Relaxed structures from a DFT study of these cases:
- Ge on Ga's site near the interface of amorphous Al2O3 on amorphous InGaZnO4
- Ge on Ga's site with added H near the interface of amorphous Al2O3 on amorphous InGaZnO4

They can include metastable forms and reference structures, such as a clean host or a free molecule. Learned potentials proposed many of the starting structures, and made any amorphous part.

A periodic cell (Al52Ga19GeIn20O158Zn20, charge +1), relaxed in HSE06:
270
Lattice="11 0 0 0 11 0 0 0 25.6374" pbc="T T T"
O 7.571 9.469 0.213
O 0.25 9.907 0.219
Ga 8.3 3.758 0.297
In 2.583 3.957 0.487
Zn 6.911 0.234 0.646
O 5.688 7.2 0.627
Zn 3.528 0.555 0.653
In 9.399 9.074 1.036
Ga 5.683 5.317 1.056
O 8.982 5.327 1.077
In 10.954 6.132 1.139
In 3.57 7.525 1.051
O 1.385 7.715 1.107
O 5.833 3.228 1.161
O 3.831 5.404 1.286
O 3.053 2.212 1.634
O 9.078 2.682 1.603
Zn 10.989 2.885 1.606
O 3.331 9.826 1.581
O 0.386 0.953 1.717
Zn 1.452 9.653 1.805
O 0.922 4.469 2.179
O 5.82 0.292 2.329
O 9.656 7.539 2.507
O 8.8 10.568 2.472
Ga 5.807 2.116 2.556
O 6.376 5.575 2.844
Zn 8.444 5.806 2.927
Ga 10.363 0.294 3.075
O 4.292 7.715 3.058
Ga 2.847 2.026 3.433
Zn 8.854 2.865 3.506
O 0.409 9.729 3.481
In 4.268 9.892 3.455
O 1.062 6.708 3.694
O 7.157 2.075 3.812
O 4.603 2.677 3.874
Ga 10.754 7.978 3.929
Zn 4.99 4.686 3.957
Ga 1.352 4.869 3.964
In 7.372 10.918 4.108
O 2.918 0.363 4.156
Zn 2.877 7.118 4.231
O 9.316 4.55 4.259
In 6.013 7.336 4.261
O 1.65 3.011 4.371
O 6.018 9.396 4.416
O 10.119 1.461 4.48
O 3.214 5.19 4.569
O 7.897 6.9 4.967
Zn 1.598 10.188 5.022
O 2.95 8.827 5.107
Ga 5.722 2.427 5.483
O 6.17 4.235 5.518
O 8.745 10.087 5.48
Zn 0.142 2.965 5.672
O 10.63 8.121 5.725
O 6.602 0.91 5.936
O 0.865 4.922 5.896
In 8.249 5.012 5.939
O 5.077 6.848 6.114
In 2.8 4.064 6.385
In 9.768 0.549 6.47
In 8.649 8.23 6.499
O 4.168 2.363 6.592
Zn 0.277 6.558 6.713
O 0.824 10.751 6.726
In 3.867 8.307 6.885
O 9.755 2.608 7.049
Zn 2.774 0.967 7.066
O 1.52 2.552 7.197
Zn 5.642 5.381 7.345
O 4.176 10.415 7.252
O 9.378 6.329 7.357
O 1.722 7.715 7.628
In 6.397 10.834 7.64
O 7.08 8.831 7.747
O 7.44 4.426 7.77
Ga 0.835 9.339 7.929
O 4.002 4.519 8.038
O 8.454 0.431 8.147
In 8.094 2.56 8.516
Ga 4.428 2.726 8.565
O 6.089 1.886 8.686
O 10.167 9.099 8.702
In 0.228 3.033 8.793
Zn 8.553 5.52 8.999
O 4.22 8.336 8.959
O 3.364 1.169 9.096
Ga 3.914 10.235 9.13
O 5.964 6.098 9.281
O 2.015 9.788 9.363
In 6.305 8.131 9.534
O 10.984 1.121 9.572
Zn 2.259 7.644 9.585
O 9.428 3.803 9.653
O 5.723 10.336 9.776
O 1.613 3.957 10.023
In 9.401 10.922 9.98
Zn 1.704 0.561 10.112
O 8.34 7.081 10.226
Ga 10.004 7.931 10.174
Ga 4.721 5.297 10.344
O 4.482 3.461 10.395
O 0.507 6.945 10.431
Zn 6.155 1.184 10.56
O 8.097 1.473 10.593
O 3.346 6.576 10.772
Ga 2.816 3.089 11.193
O 9.763 9.385 11.346
In 1.023 5.296 11.63
O 2.182 1.458 11.713
In 9.154 2.81 11.767
O 3.411 9.221 11.904
Zn 7.638 6.304 11.986
Ge 4.273 7.481 12.044
O 5.835 8.438 12.049
O 5.399 5.956 12.058
O 5.25 1.174 12.237
O 10.909 3.632 12.31
O 8.099 4.528 12.403
O 2.772 4.363 12.491
Zn 4.988 10.309 12.473
O 10.122 1.043 12.815
Ga 0.941 1.272 13.056
Ga 9.799 8.982 13.148
O 8.301 7.784 13.223
Ga 2.245 9.094 13.357
Zn 4.292 4.865 13.489
O 3.361 7.261 13.51
O 0.543 8.262 13.461
Ga 5.926 2.021 13.687
O 7.775 2.176 13.747
O 0.434 5.626 13.651
Ga 6.716 8.426 13.863
O 1.579 10.756 13.904
O 5.848 3.826 14.005
Al 0.035 3.978 14.111
Al 7.734 4.054 14.064
O 6.246 10.172 14.105
O 1.014 2.521 14.346
Al 0.588 6.962 14.696
O 9.494 9.93 14.663
In 9.298 1.065 14.807
O 9.407 3.76 14.869
O 7.466 5.58 15.04
O 3.106 9.182 15.076
O 5.725 7.589 15.254
O 5.311 1.442 15.373
O 4.138 5.675 15.395
Al 3.665 7.478 15.367
O 1.984 6.744 15.692
O 10.188 7.236 15.7
Al 1.978 10.429 15.662
Al 6.178 10.93 15.702
O 3.079 3.399 15.839
Al 5.84 5.666 15.85
Al 1.41 2.515 16.092
O 0.663 4.265 16.067
Al 2.448 5.036 16.104
Al 8.609 6.49 16.104
O 7.815 0.323 16.231
Al 9.831 8.978 16.154
O 2.26 0.997 16.31
Al 4.598 2.75 16.421
O 8.152 8.255 16.351
O 0.5 9.652 16.36
O 10.537 1.865 16.475
Al 9.804 3.551 16.686
O 5.764 4.077 16.78
O 5.518 9.738 16.805
Al 6.497 8.208 16.956
O 8.916 5.119 17.209
O 8.079 2.788 17.273
O 3.943 7.655 17.304
O 6.667 6.378 17.369
Al 7.283 4.294 17.65
O 2.738 10.153 17.67
Al 7.893 1.136 17.796
O 4.299 1.927 17.933
O 2.501 5.214 17.865
Al 4.19 9.299 17.87
Al 2.639 1.052 18.146
O 1.541 2.579 18.056
Al 1 9.58 18.069
Al 2.724 6.869 18.36
O 10.324 3.506 18.503
O 10.163 9.087 18.48
Al 10.888 1.779 18.633
O 1.366 7.947 18.563
O 6.476 0.517 18.651
O 9.329 0.795 18.749
Al 1.142 4.297 18.652
O 6.716 8.477 18.726
O 0.875 0.196 18.817
O 0.11 5.743 18.883
Al 9.454 5.045 19.212
Al 7.197 6.768 19.163
O 7.459 4.742 19.346
O 8.937 6.834 19.31
Al 10.688 7.43 19.259
Al 5.113 1.499 19.478
O 4.54 9.337 19.641
Al 9.476 10.28 19.634
Al 6.371 9.955 19.806
O 3.339 0.872 19.879
O 3.458 6.731 19.957
O 1.867 4.242 20.349
O 0.452 1.907 20.432
O 5.942 6.38 20.361
O 5.98 2.797 20.453
O 7.994 10.154 20.495
Al 0.968 0.191 20.706
Al 6.141 4.616 20.803
Al 4.843 7.757 20.753
O 2.058 9.753 20.839
O 5.565 0.347 20.882
O 9.761 4.711 20.937
Al 3.745 10.459 20.95
O 0.098 7.476 20.984
Al 2.941 5.469 21.069
O 10.446 10.345 21.056
Al 1.285 2.993 21.473
O 6.197 8.783 21.451
O 4.365 4.563 21.642
Al 6.595 1.661 21.816
Al 0.047 5.783 21.801
Al 1.65 8.172 21.764
O 3.605 8.254 22
O 1.811 6.286 22.148
Al 7.587 9.618 22.13
O 8.256 2.348 22.243
O 7.179 4.852 22.306
Al 8.867 4.202 22.389
O 0.982 0.465 22.515
O 2.675 2.451 22.498
O 0.424 3.975 22.626
O 3.852 10.936 22.75
Al 4.132 3.353 22.914
Al 10.596 10.236 22.854
O 6.987 0.106 22.996
O 9.054 9.076 22.977
O 5.597 2.382 23.122
O 9.777 5.941 23.075
Al 2.448 0.846 23.294
O 0.754 8.855 23.261
O 5.031 6.464 23.583
Al 4.143 7.928 23.626
Al 6.573 5.766 23.706
Al 5.342 10.848 23.718
Al 9.277 7.463 23.75
Al 8.694 1.727 23.86
O 9.982 0.529 24.162
O 9.305 3.546 24.195
O 7.578 7.17 24.179
O 5.36 9.142 24.23
Al 0.094 3.922 24.319
O 4.056 3.475 24.676
O 2.824 8.06 24.754
O 2.123 0.524 24.95
Al 5.709 2.646 25.015
Al 1.033 8.396 24.997
O 6.689 4.622 25.099
O 5.187 0.813 25.215
O 7.496 1.961 25.169
O 0.997 5.12 25.213
O 10.264 7.658 25.213
Al 6.55 8.226 25.175
O 0.56 2.559 25.322
Al 0.417 0.737 25.48

A periodic cell (Al52Ga19GeIn20O158Zn20, net moment 1 μB), relaxed in HSE06:
270
Lattice="11 0 0 0 11 0 0 0 25.6374" pbc="T T T"
O 7.576 9.474 0.196
O 0.258 9.911 0.203
Ga 8.298 3.769 0.298
In 2.576 3.958 0.485
O 5.683 7.196 0.605
Zn 6.932 0.241 0.661
Zn 3.538 0.558 0.662
In 3.568 7.529 1.05
In 9.405 9.081 1.031
Ga 5.678 5.314 1.054
O 8.976 5.34 1.069
In 10.954 6.137 1.148
O 1.385 7.72 1.095
O 5.83 3.23 1.151
O 3.827 5.408 1.264
O 3.053 2.216 1.629
O 9.08 2.69 1.59
Zn 10.99 2.885 1.61
O 3.332 9.82 1.567
O 0.383 0.953 1.707
Zn 1.453 9.657 1.803
O 0.929 4.47 2.163
O 5.808 0.301 2.312
O 8.79 10.587 2.438
O 9.66 7.546 2.495
Ga 5.8 2.123 2.553
O 6.371 5.569 2.831
Zn 8.438 5.817 2.931
O 4.287 7.711 3.05
Ga 10.355 0.295 3.069
Ga 2.84 2.033 3.431
Zn 8.857 2.868 3.502
O 0.404 9.732 3.469
In 4.26 9.888 3.452
O 1.06 6.709 3.667
O 7.158 2.079 3.794
O 4.596 2.682 3.869
Ga 10.753 7.979 3.925
Zn 4.99 4.692 3.965
Ga 1.346 4.871 3.958
O 2.905 0.362 4.132
In 7.367 10.926 4.101
O 9.328 4.555 4.242
Zn 2.874 7.117 4.234
In 6.011 7.337 4.262
O 1.628 3.012 4.352
O 6.019 9.396 4.39
O 10.112 1.468 4.462
O 3.208 5.189 4.563
O 7.905 6.893 4.94
Zn 1.593 10.192 5.023
O 2.949 8.833 5.096
O 8.754 10.089 5.447
Ga 5.705 2.433 5.486
O 6.171 4.235 5.513
Zn 0.136 2.977 5.671
O 10.635 8.125 5.719
O 6.571 0.904 5.914
O 0.863 4.936 5.885
In 8.262 5.007 5.934
O 5.066 6.847 6.107
In 2.793 4.09 6.401
In 9.765 0.555 6.458
In 8.644 8.236 6.484
O 4.15 2.379 6.591
Zn 0.274 6.564 6.724
O 0.827 10.763 6.728
In 3.861 8.311 6.887
O 9.743 2.622 7.037
Zn 2.752 0.975 7.071
O 1.509 2.571 7.195
Zn 5.648 5.389 7.344
O 9.376 6.334 7.349
O 4.16 10.424 7.26
O 1.722 7.718 7.628
In 6.376 10.845 7.637
O 7.061 8.842 7.719
O 7.436 4.433 7.766
Ga 0.831 9.343 7.928
O 8.438 0.44 8.129
O 4.003 4.532 8.055
In 8.085 2.565 8.507
Ga 4.417 2.731 8.566
O 6.075 1.889 8.676
O 10.162 9.098 8.702
In 0.22 3.042 8.792
Zn 8.553 5.527 8.992
O 4.213 8.339 8.965
O 3.339 1.188 9.098
Ga 3.898 10.242 9.139
O 5.97 6.102 9.28
O 2.004 9.795 9.372
In 6.315 8.141 9.519
O 10.952 1.143 9.605
Zn 2.264 7.649 9.587
O 9.42 3.808 9.657
O 5.693 10.351 9.805
O 1.621 3.949 10.03
In 9.374 10.907 9.961
Zn 1.678 0.568 10.11
O 8.354 7.071 10.236
Ga 10.013 7.927 10.177
Ga 4.721 5.298 10.328
O 4.491 3.458 10.404
O 0.524 6.949 10.444
Zn 6.143 1.201 10.559
O 8.084 1.476 10.595
O 3.342 6.565 10.782
Ga 2.824 3.075 11.193
O 9.781 9.383 11.354
In 1.046 5.297 11.629
O 2.182 1.448 11.722
In 9.165 2.817 11.736
O 3.407 9.212 11.91
Zn 7.639 6.294 11.974
Ge 4.271 7.475 12.049
O 5.4 5.952 12.059
O 5.825 8.438 12.091
O 5.245 1.179 12.251
O 10.913 3.639 12.307
O 8.103 4.518 12.416
Zn 5.006 10.307 12.441
O 2.776 4.34 12.504
O 10.121 1.062 12.835
Ga 0.942 1.272 13.061
Ga 9.798 8.966 13.145
O 8.302 7.768 13.241
Ga 2.247 9.093 13.36
Zn 4.303 4.86 13.476
O 3.36 7.252 13.52
O 0.548 8.258 13.479
Ga 5.924 2.017 13.701
O 0.464 5.615 13.666
O 7.769 2.172 13.784
Ga 6.712 8.422 13.863
O 1.574 10.754 13.915
O 5.848 3.825 14.025
Al 0.036 3.971 14.097
Al 7.74 4.042 14.072
O 6.259 10.174 14.115
O 1.017 2.522 14.357
Al 0.601 6.955 14.704
O 9.496 9.923 14.659
In 9.298 1.059 14.81
O 9.42 3.766 14.877
O 7.47 5.565 15.056
O 3.102 9.175 15.087
O 5.729 7.581 15.267
O 5.315 1.436 15.391
O 4.138 5.668 15.403
Al 3.668 7.472 15.369
O 1.988 6.74 15.713
O 10.195 7.227 15.701
Al 1.972 10.423 15.667
Al 6.188 10.925 15.707
O 3.081 3.39 15.853
Al 5.84 5.654 15.852
Al 1.412 2.511 16.102
O 0.67 4.258 16.104
Al 2.456 5.029 16.112
Al 8.617 6.482 16.103
Al 9.831 8.97 16.14
O 7.825 0.311 16.244
O 2.257 0.989 16.32
Al 4.601 2.743 16.432
O 8.161 8.244 16.363
O 0.495 9.648 16.373
O 10.541 1.86 16.49
Al 9.817 3.553 16.689
O 5.762 4.071 16.796
O 5.523 9.733 16.811
Al 6.498 8.198 16.957
O 8.923 5.118 17.218
O 8.084 2.787 17.276
O 3.95 7.652 17.311
O 6.668 6.368 17.378
Al 7.288 4.294 17.651
O 2.737 10.147 17.681
Al 7.897 1.135 17.801
O 4.297 1.919 17.944
O 2.514 5.209 17.875
Al 4.193 9.296 17.871
O 1.546 2.572 18.068
Al 0.999 9.575 18.08
Al 2.638 1.044 18.154
Al 2.729 6.866 18.361
O 10.326 3.502 18.511
O 10.171 9.083 18.508
Al 10.889 1.776 18.633
Al 1.143 4.295 18.644
O 1.369 7.94 18.567
O 6.48 0.514 18.654
O 6.722 8.472 18.728
O 0.875 0.194 18.822
O 9.33 0.795 18.759
O 0.111 5.741 18.883
Al 9.457 5.04 19.215
Al 7.2 6.763 19.163
O 8.938 6.828 19.32
Al 10.69 7.426 19.265
O 7.464 4.734 19.35
Al 5.113 1.49 19.485
O 4.545 9.332 19.641
Al 9.479 10.281 19.645
Al 6.374 9.95 19.806
O 3.337 0.861 19.889
O 3.461 6.731 19.961
O 1.865 4.244 20.347
O 0.452 1.906 20.437
O 5.943 6.373 20.358
O 5.983 2.789 20.452
O 7.995 10.153 20.499
Al 0.971 0.192 20.711
Al 6.143 4.609 20.799
Al 4.849 7.752 20.755
O 2.052 9.746 20.834
O 5.567 0.339 20.884
O 9.767 4.704 20.94
O 0.101 7.469 20.989
Al 3.744 10.443 20.957
Al 2.943 5.466 21.066
O 10.446 10.352 21.066
O 6.205 8.774 21.448
Al 1.288 2.995 21.473
O 4.367 4.554 21.631
Al 6.598 1.654 21.817
Al 0.053 5.777 21.806
Al 1.651 8.171 21.765
O 3.611 8.272 21.994
O 1.821 6.288 22.148
Al 7.588 9.616 22.133
O 8.257 2.345 22.241
O 7.179 4.851 22.301
Al 8.865 4.203 22.389
O 0.992 0.462 22.518
O 2.679 2.45 22.491
O 0.437 3.983 22.627
O 3.855 10.935 22.751
Al 4.135 3.352 22.91
Al 10.6 10.238 22.861
O 6.986 0.103 22.993
O 9.057 9.076 22.976
O 5.599 2.382 23.117
O 9.777 5.942 23.072
Al 2.455 0.851 23.298
O 0.756 8.854 23.256
O 5.028 6.463 23.545
Al 4.145 7.928 23.62
Al 6.57 5.768 23.699
Al 9.277 7.463 23.75
Al 5.345 10.848 23.723
Al 8.699 1.735 23.861
O 9.985 0.534 24.156
O 9.307 3.55 24.185
O 7.575 7.172 24.167
O 5.363 9.139 24.222
Al 0.094 3.93 24.32
O 4.054 3.476 24.669
O 2.825 8.056 24.742
O 2.133 0.535 24.952
Al 5.709 2.644 25.013
Al 1.035 8.395 24.994
O 6.687 4.623 25.087
O 5.19 0.816 25.211
O 7.497 1.964 25.162
O 0.993 5.131 25.206
O 10.265 7.662 25.206
Al 6.555 8.23 25.172
O 0.561 2.564 25.314
Al 0.425 0.741 25.481

A periodic cell (Al52Ga19GeHIn20O158Zn20, charge +2), relaxed in r2SCAN:
271
Lattice="11 0 0 0 11 0 0 0 25.6374" pbc="T T T"
O 7.568 9.481 0.235
Ga 8.3 3.759 0.309
O 0.269 9.918 0.256
In 2.583 3.966 0.471
Zn 6.932 0.254 0.646
Zn 3.536 0.547 0.652
O 5.702 7.2 0.673
Ga 5.7 5.31 1.06
O 8.965 5.338 1.107
In 10.939 6.145 1.148
In 3.571 7.508 1.075
In 9.404 9.087 1.055
O 5.859 3.231 1.166
O 1.383 7.719 1.16
O 3.846 5.383 1.335
O 3.089 2.217 1.611
O 9.098 2.667 1.6
Zn 0.005 2.905 1.629
O 3.339 9.828 1.588
O 0.428 0.977 1.75
Zn 1.465 9.649 1.839
O 0.924 4.499 2.189
O 5.849 0.28 2.357
O 8.811 10.592 2.485
Ga 5.818 2.118 2.556
O 9.653 7.566 2.572
O 6.4 5.562 2.856
Zn 8.467 5.819 2.962
Ga 10.375 0.32 3.083
O 4.283 7.716 3.09
Ga 2.868 2.058 3.401
In 4.314 9.895 3.445
Zn 8.857 2.893 3.486
O 0.423 9.755 3.533
O 7.168 2.099 3.821
O 1.036 6.729 3.81
O 4.614 2.707 3.868
Zn 4.97 4.705 3.93
Ga 1.342 4.875 3.97
Ga 10.761 8.026 3.98
In 7.39 10.914 4.116
O 3.002 0.411 4.157
In 6.035 7.311 4.236
O 9.365 4.548 4.271
Zn 2.871 7.14 4.279
O 1.653 3.007 4.352
O 10.103 1.472 4.496
O 6.035 9.379 4.481
O 3.201 5.204 4.571
O 7.929 6.872 4.971
Zn 1.671 10.325 4.991
O 2.927 8.868 5.126
Ga 5.75 2.44 5.465
O 6.166 4.256 5.508
O 8.773 10.04 5.492
Zn 0.133 2.924 5.633
O 10.641 8.113 5.846
O 6.647 0.928 5.943
O 0.851 4.856 5.911
In 8.239 4.941 5.95
O 5.087 6.834 6.098
In 2.814 4.044 6.371
In 9.732 0.581 6.48
In 8.532 8.203 6.54
O 4.194 2.37 6.586
Zn 0.19 6.386 6.75
O 0.786 10.722 6.691
In 3.934 8.343 6.862
Zn 2.788 0.972 7.042
O 9.709 2.673 7.025
O 1.508 2.505 7.161
Zn 5.629 5.394 7.345
Ga 0.484 9.027 7.343
O 4.151 10.453 7.263
O 9.331 6.303 7.384
O 1.708 7.671 7.591
In 6.386 10.856 7.652
O 7.383 4.412 7.794
O 6.964 8.82 7.753
O 3.986 4.537 8.054
O 8.44 0.42 8.155
In 8.076 2.56 8.54
Ga 4.424 2.741 8.562
O 10.105 9.038 8.583
O 6.065 1.87 8.693
In 0.205 3.103 8.744
O 4.188 8.353 8.945
Zn 8.455 5.518 9.038
O 3.345 1.189 9.072
Ga 3.948 10.277 9.148
O 5.956 6.102 9.285
O 10.932 1.157 9.464
Zn 2.234 7.576 9.477
In 6.278 8.142 9.608
O 9.41 3.838 9.661
O 2.179 9.801 9.834
O 5.724 10.353 9.818
Zn 1.649 0.698 10.001
O 1.629 3.96 9.996
In 9.399 10.931 9.992
Ga 10.005 7.914 10.094
O 8.318 7.105 10.218
Ga 4.703 5.286 10.332
O 0.499 6.915 10.348
O 4.489 3.444 10.403
Zn 6.126 1.224 10.583
O 8.068 1.484 10.581
O 3.312 6.575 10.751
H 2.524 9.584 10.77
Ga 2.814 3.084 11.202
O 9.816 9.365 11.283
In 1.01 5.301 11.611
O 2.177 1.445 11.682
In 9.15 2.807 11.761
O 3.384 9.232 11.944
Zn 7.682 6.319 11.992
O 5.806 8.431 12.024
O 5.369 5.929 12.062
Ge 4.257 7.436 12.051
O 5.201 1.18 12.239
O 10.926 3.606 12.291
O 8.098 4.541 12.387
O 2.757 4.361 12.498
Zn 4.997 10.308 12.476
O 10.116 0.993 12.74
Ga 0.935 1.246 13.023
Ga 9.814 9.007 13.105
O 8.305 7.811 13.182
O 0.53 8.246 13.443
Ga 2.227 9.072 13.409
Zn 4.274 4.831 13.508
O 3.327 7.26 13.511
O 0.394 5.623 13.627
Ga 5.921 2.017 13.68
O 7.776 2.169 13.697
Ga 6.729 8.424 13.872
O 1.571 10.75 13.909
O 5.85 3.824 13.998
Al 0.035 3.965 14.101
Al 7.73 4.061 14.05
O 6.246 10.173 14.086
O 0.982 2.481 14.332
O 9.498 9.938 14.627
Al 0.563 6.947 14.692
In 9.309 1.073 14.785
O 9.397 3.73 14.851
O 7.468 5.597 15.012
O 3.115 9.185 15.094
O 5.711 7.595 15.241
O 5.316 1.444 15.368
O 4.136 5.677 15.388
Al 3.664 7.478 15.376
O 1.972 6.745 15.676
O 10.178 7.239 15.707
Al 1.984 10.438 15.677
Al 6.178 10.93 15.694
O 3.077 3.4 15.808
Al 5.843 5.675 15.84
O 0.658 4.262 16.026
Al 1.408 2.509 16.078
Al 2.442 5.036 16.092
Al 8.594 6.499 16.112
Al 9.822 8.994 16.134
O 7.824 0.307 16.217
O 2.28 1.008 16.306
O 8.135 8.281 16.309
Al 4.595 2.755 16.413
O 0.492 9.665 16.355
O 10.542 1.859 16.478
Al 9.795 3.543 16.679
O 5.764 4.086 16.771
O 5.506 9.743 16.798
Al 6.496 8.226 16.956
O 8.908 5.109 17.193
O 8.074 2.773 17.257
O 3.944 7.651 17.306
O 6.682 6.398 17.351
Al 7.281 4.274 17.652
O 2.732 10.155 17.666
Al 7.894 1.121 17.788
O 4.302 1.942 17.932
O 2.5 5.21 17.854
Al 4.183 9.3 17.875
O 1.541 2.586 18.049
Al 2.641 1.062 18.148
Al 0.99 9.584 18.068
Al 2.723 6.864 18.365
O 10.317 3.504 18.498
O 10.158 9.09 18.486
O 6.473 0.512 18.645
Al 10.883 1.778 18.636
O 1.366 7.949 18.556
Al 1.15 4.295 18.665
O 6.734 8.493 18.723
O 0.878 0.201 18.818
O 9.324 0.793 18.755
O 0.114 5.741 18.881
Al 9.456 5.042 19.213
Al 7.199 6.778 19.159
O 7.461 4.741 19.342
O 8.94 6.834 19.3
Al 10.691 7.432 19.258
Al 5.117 1.509 19.478
O 4.542 9.335 19.646
Al 9.469 10.277 19.645
Al 6.373 9.96 19.81
O 3.339 0.882 19.882
O 3.448 6.733 19.966
O 0.445 1.912 20.435
O 1.872 4.239 20.357
O 5.94 6.385 20.352
O 5.99 2.798 20.455
O 7.99 10.161 20.514
Al 0.968 0.194 20.709
Al 6.145 4.62 20.799
Al 4.837 7.757 20.763
O 2.064 9.757 20.848
O 5.566 0.348 20.885
O 9.763 4.719 20.942
O 0.102 7.48 20.988
Al 3.751 10.471 20.955
Al 2.94 5.469 21.082
O 10.449 10.343 21.064
Al 1.284 2.989 21.484
O 6.195 8.774 21.47
O 4.376 4.572 21.644
Al 6.602 1.656 21.822
Al 0.046 5.789 21.813
Al 1.655 8.174 21.775
O 3.603 8.242 22.02
Al 7.587 9.611 22.147
O 1.81 6.281 22.168
O 8.268 2.342 22.254
O 7.186 4.856 22.305
Al 8.871 4.195 22.392
O 0.984 0.476 22.522
O 2.684 2.456 22.505
O 0.417 3.969 22.636
O 3.858 10.933 22.761
Al 4.141 3.361 22.915
Al 10.602 10.24 22.863
O 6.985 0.1 23.013
O 9.06 9.081 22.997
O 5.609 2.391 23.128
O 9.783 5.943 23.097
Al 2.455 0.85 23.301
O 0.761 8.861 23.28
O 5.023 6.446 23.623
Al 4.137 7.914 23.647
Al 6.58 5.767 23.707
Al 5.343 10.834 23.739
Al 9.277 7.466 23.768
Al 8.707 1.725 23.875
O 9.999 0.532 24.193
O 9.309 3.546 24.217
O 7.578 7.173 24.199
Al 0.096 3.938 24.331
O 5.35 9.131 24.261
O 4.069 3.488 24.681
O 2.818 8.047 24.78
O 2.131 0.525 24.96
Al 5.716 2.649 25.015
Al 1.039 8.403 25.018
O 6.701 4.619 25.099
O 5.194 0.815 25.232
O 7.502 1.954 25.183
O 0.996 5.154 25.213
O 10.265 7.666 25.24
Al 6.551 8.226 25.204
O 0.587 2.582 25.348
Al 0.433 0.749 25.501
